Relaxed surfaces of HfRuTe (F-43m)

Miller indices refer to the conventional cell with roughly a = 6.2 Å. A slab's termination, or an adsorbate's site, needn't be the most stable one. Unless it was free, the lattice is the bulk crystal's, which may come from another functional.

A (110) slab (7 Hf, 7 Ru and 7 Te atoms), relaxed in r2SCAN+rVV10:
21
Lattice="4.4134 0 0 0 6.2415 0 0 0 28.2403" pbc="T T F"
Te 0 3.26 7.299
Hf 0 0.046 7.628
Ru 2.207 1.524 7.672
Hf 2.207 3.07 9.657
Ru 0 4.706 9.719
Te 2.207 6.197 9.742
Ru 2.207 1.542 11.918
Te 0 3.101 11.908
Hf 0 6.228 11.918
Hf 2.207 3.106 14.12
Ru 0 4.663 14.12
Te 2.207 6.222 14.12
Ru 2.207 1.542 16.322
Te 0 3.101 16.332
Hf 0 6.228 16.322
Ru 0 4.706 18.521
Te 2.207 6.197 18.498
Hf 2.207 3.07 18.583
Hf 0 0.046 20.612
Ru 2.207 1.524 20.568
Te 0 3.26 20.941

A (111) slab (4 Hf, 4 Ru and 4 Te atoms), relaxed in r2SCAN+rVV10 with the first 6 atoms held:
12
Lattice="4.4134 0 0 -2.2067 3.8221 0 0 0 27.6124" pbc="T T F"
Te 2.207 1.274 11.104
Ru 0 0 12.004
Hf 0 2.548 12.905
Te 0 0 14.707
Ru 0 2.548 15.608
Hf 2.207 1.274 16.509
Te 0 2.548 7.623
Ru 2.207 1.274 8.447
Hf 0 0 9.292
Te 0 2.548 18.31
Ru 2.207 1.274 19.19
Hf 0 0 20.101

A (331) slab (10 Hf, 10 Ru and 10 Te atoms), relaxed in r2SCAN+rVV10 with the first 12 atoms held:
30
Lattice="4.4134 0 0 2.2067 9.6188 0 0 0 28.6031" pbc="T T F"
Te 4.413 4.05 11.796
Ru 2.207 2.531 12.154
Hf 4.413 1.013 12.512
Te 2.207 7.594 13.228
Ru 4.413 6.075 13.586
Hf 2.207 4.556 13.944
Te 2.207 1.519 14.66
Ru 0 0 15.017
Hf 4.413 8.1 15.375
Te 4.413 5.063 16.091
Ru 2.207 3.544 16.449
Hf 4.413 2.025 16.807
Te 4.413 2.912 7.508
Ru 2.207 1.468 8.031
Hf 2.207 9.58 8.33
Te 2.207 6.614 8.811
Ru 4.413 5.011 9.32
Hf 2.207 3.527 9.626
Te 2.207 0.474 10.426
Ru 2.207 8.625 10.73
Hf 4.413 7.031 11.026
Te 2.207 8.577 17.524
Ru 4.413 7.124 17.887
Hf 2.207 5.545 18.292
Te 2.207 2.473 18.909
Ru 4.413 0.998 19.278
Hf 4.413 9.085 19.696
Ru 2.207 4.441 20.57
Te 4.413 6.207 20.553
Hf 4.413 3.022 20.946

A (100) slab (10 Hf, 10 Ru and 10 Te atoms), relaxed in r2SCAN+rVV10:
30
Lattice="6.2415 0 0 0 6.2415 0 0 0 30.6038" pbc="T T F"
Ru 1.56 4.681 7.856
Te 3.264 0.143 8.911
Te 6.099 2.978 8.911
Hf 3.026 3.216 9.143
Hf 0.095 6.147 9.143
Ru 1.56 1.56 10.652
Ru 4.681 4.681 10.653
Hf 3.122 0.001 12.146
Hf 6.24 3.12 12.146
Te 6.239 0.002 12.205
Te 3.123 3.118 12.205
Ru 4.681 1.56 13.739
Ru 1.56 4.681 13.738
Hf 0.001 0 15.302
Te 3.121 0 15.302
Te 0 3.121 15.302
Hf 3.119 3.121 15.302
Ru 1.56 1.56 16.865
Ru 4.681 4.681 16.865
Te 3.123 3.123 18.398
Te 6.239 6.239 18.398
Hf 6.24 3.122 18.457
Hf 3.122 6.241 18.457
Ru 4.681 1.56 19.951
Ru 1.56 4.681 19.951
Hf 0.095 0.095 21.46
Hf 3.026 3.026 21.46
Te 6.099 3.264 21.692
Te 3.264 6.099 21.692
Ru 1.56 1.56 22.748
